Relaxed structures: Fm-3m ZrN(100) on Pbam Ca2SnO4(101)

6 cells of ZrN(100) on 1 of Ca2SnO4(101), with [011] along [10-1]; the film is strained by +2.1% and −0.4% in the plane and −0.1% along its normal. The learned potential PET-MAD placed the film on the substrate, for up to three pairs of terminations. DFT then relaxed up to 6 Å on each side of the interface, with the rest of the substrate held and the rest of the film rigid, and the same atoms of each slab alone.

The interface (26 Ca, 36 N, 52 O, 13 Sn and 36 Zr atoms), relaxed in r2SCAN+rVV10:
163
Lattice="6.612 0 0 0 9.6804 0 0 0 46.08" pbc="T T F"
O 5.605 3.101 7.12
O 1.818 4.417 7.118
Ca 2.651 6.386 7.342
Ca 3.397 2.906 7.572
Sn 6.514 4.737 7.673
O 0.427 6.706 7.78
O 4.245 0.355 8.283
O 4.538 5.499 8.272
O 1.658 1.763 8.562
Ca 5.302 7.932 8.682
Ca 6 1.692 8.92
Sn 2.438 0.045 9.133
O 2.933 7.764 9.187
O 0.106 4.415 9.71
O 0.433 9.137 9.709
O 4.084 3.009 9.877
Ca 1.092 6.633 10.144
Sn 4.742 4.872 10.311
Ca 1.826 3.113 10.505
O 5.438 6.75 10.716
O 2.655 0.42 11.135
O 2.827 5.352 11.107
O 0.004 1.847 11.313
Ca 3.619 7.895 11.567
Sn 0.641 9.668 11.765
Ca 4.364 1.798 11.904
O 1.336 7.797 12.147
O 5.097 4.365 12.381
O 5.326 9.205 12.512
O 2.471 2.97 12.768
Ca 6.111 6.599 12.958
Sn 3.155 4.84 13.157
Ca 0.199 3.082 13.356
O 3.838 6.711 13.545
O 0.983 0.475 13.802
O 1.212 5.316 13.932
O 4.97 1.871 14.188
Ca 1.997 7.922 14.378
Sn 5.653 0 14.577
Ca 2.697 1.759 14.776
O 6.336 7.81 14.965
O 3.482 4.365 15.222
O 3.711 9.205 15.352
O 0.856 2.97 15.609
Ca 4.495 6.599 15.798
Sn 1.54 4.84 15.997
Ca 5.196 3.082 16.197
O 2.223 6.711 16.386
O 5.98 0.475 16.642
O 6.209 5.316 16.773
O 3.355 1.871 17.029
Ca 0.382 7.922 17.219
Sn 4.038 0 17.418
Ca 1.082 1.759 17.617
O 4.721 7.81 17.806
O 1.867 4.365 18.063
O 2.096 9.205 18.193
O 5.853 2.97 18.45
Ca 2.88 6.599 18.639
Sn 6.536 4.84 18.838
Ca 3.58 3.082 19.037
O 0.608 6.711 19.227
O 4.365 0.475 19.483
O 4.594 5.322 19.636
O 1.742 1.879 19.854
Ca 5.332 7.891 20.114
Sn 2.441 9.676 20.215
Ca 6.072 1.773 20.433
O 3.073 7.798 20.683
O 0.47 9.209 20.819
O 0.271 4.365 20.885
O 4.219 2.975 21.266
Ca 1.267 6.561 21.508
Sn 4.94 4.835 21.689
Ca 1.959 3.07 21.867
O 5.612 6.681 22.148
O 2.613 0.483 22.266
O 3.008 5.338 22.593
O 0.16 1.903 22.756
Sn 0.639 9.614 22.815
Ca 3.662 7.977 23.071
Ca 4.356 1.7 23.2
O 5.345 9.392 23.259
O 5.344 4.246 23.629
O 1.356 7.916 23.575
O 2.604 2.868 24.138
Ca 6.283 6.613 24.421
Ca 0.37 3.152 24.642
Sn 3.379 4.69 24.589
O 4.46 7.702 25.244
O 1.199 5.112 25.282
Zr 4.484 8.111 27.089
N 6.183 3.28 27.287
Zr 1.203 4.969 27.296
N 2.853 0.087 27.405
N 6.174 0.074 27.403
N 6.176 6.553 27.417
Zr 4.507 1.673 27.53
N 2.842 3.292 27.47
Zr 4.478 4.89 27.462
N 2.83 6.555 27.514
Zr 1.212 8.181 27.533
Zr 1.244 1.696 27.57
Zr 2.893 0.053 29.737
Zr 6.127 0.056 29.725
N 1.203 1.69 29.68
N 4.513 1.702 29.656
Zr 2.851 3.341 29.731
Zr 6.168 3.334 29.701
N 1.198 4.941 29.66
N 4.506 4.932 29.672
Zr 2.872 6.537 29.718
Zr 6.138 6.537 29.705
N 1.197 8.145 29.661
N 4.513 8.137 29.659
N 2.853 0.084 31.984
N 6.159 0.084 31.984
Zr 1.2 1.697 31.984
Zr 4.506 1.697 31.984
N 2.853 3.31 31.984
N 6.159 3.31 31.984
Zr 1.2 4.924 31.984
Zr 4.506 4.924 31.984
N 2.853 6.537 31.984
N 6.159 6.537 31.984
Zr 1.2 8.151 31.984
Zr 4.506 8.151 31.984
Zr 2.853 0.084 34.273
Zr 6.159 0.084 34.273
N 1.2 1.697 34.273
N 4.506 1.697 34.273
Zr 2.853 3.31 34.273
Zr 6.159 3.31 34.273
N 1.2 4.924 34.273
N 4.506 4.924 34.273
Zr 2.853 6.537 34.273
Zr 6.159 6.537 34.273
N 1.2 8.151 34.273
N 4.506 8.151 34.273
Zr 1.2 1.696 36.543
Zr 4.506 1.696 36.543
Zr 1.2 4.923 36.543
Zr 4.506 4.923 36.543
Zr 1.2 8.15 36.543
Zr 4.506 8.15 36.543
N 2.856 0.083 36.576
N 6.162 0.083 36.576
N 2.856 3.31 36.576
N 6.162 3.31 36.576
N 2.856 6.537 36.576
N 6.162 6.537 36.576
Zr 2.855 0.084 38.721
Zr 6.161 0.084 38.721
Zr 2.855 3.311 38.721
Zr 6.161 3.311 38.721
Zr 2.855 6.538 38.721
Zr 6.161 6.538 38.721
N 1.205 1.698 38.914
N 4.511 1.698 38.914
N 1.205 4.925 38.914
N 4.511 4.925 38.914
N 1.205 8.152 38.914
N 4.511 8.152 38.914

The strained slab of Fm-3m ZrN(100) alone (36 N and 36 Zr atoms), relaxed in r2SCAN+rVV10:
72
Lattice="6.612 0 0 0 9.6804 0 0 0 25.6" pbc="T T F"
N 2.798 0.09 7.048
N 6.105 0.09 7.048
N 2.799 3.316 7.048
N 6.104 3.317 7.048
N 2.798 6.543 7.048
N 6.105 6.543 7.048
Zr 1.145 1.703 7.211
Zr 4.451 1.703 7.211
Zr 1.145 4.93 7.211
Zr 4.451 4.929 7.211
Zr 1.145 8.157 7.211
Zr 4.451 8.156 7.211
Zr 2.798 0.09 9.398
Zr 6.104 0.09 9.398
N 1.145 1.703 9.358
N 4.451 1.703 9.358
Zr 2.798 3.317 9.398
Zr 6.104 3.317 9.398
N 1.145 4.93 9.358
N 4.451 4.93 9.358
Zr 2.798 6.544 9.398
Zr 6.104 6.543 9.398
N 1.145 8.157 9.358
N 4.451 8.157 9.358
N 2.798 0.09 11.656
N 6.104 0.09 11.656
Zr 1.145 1.703 11.656
Zr 4.451 1.703 11.656
N 2.798 3.317 11.656
N 6.104 3.317 11.656
Zr 1.145 4.93 11.656
Zr 4.451 4.93 11.656
N 2.798 6.543 11.656
N 6.104 6.543 11.656
Zr 1.145 8.157 11.656
Zr 4.451 8.157 11.656
Zr 2.798 0.09 13.944
Zr 6.104 0.09 13.944
N 1.145 1.703 13.944
N 4.451 1.703 13.944
Zr 2.798 3.317 13.944
Zr 6.104 3.317 13.944
N 1.145 4.93 13.944
N 4.451 4.93 13.944
Zr 2.798 6.543 13.944
Zr 6.104 6.543 13.944
N 1.145 8.157 13.944
N 4.451 8.157 13.944
N 2.8 0.089 16.248
N 6.106 0.089 16.248
Zr 1.145 1.702 16.215
Zr 4.451 1.702 16.215
N 2.8 3.316 16.248
N 6.106 3.316 16.248
Zr 1.145 4.929 16.215
Zr 4.451 4.929 16.215
N 2.8 6.543 16.248
N 6.106 6.543 16.248
Zr 1.145 8.156 16.215
Zr 4.451 8.156 16.215
Zr 2.799 0.09 18.392
Zr 6.105 0.09 18.392
Zr 2.799 3.317 18.392
Zr 6.105 3.317 18.392
Zr 2.799 6.544 18.392
Zr 6.105 6.544 18.392
N 1.149 1.704 18.585
N 4.455 1.704 18.585
N 1.149 4.931 18.585
N 4.455 4.931 18.585
N 1.149 8.158 18.585
N 4.455 8.158 18.585
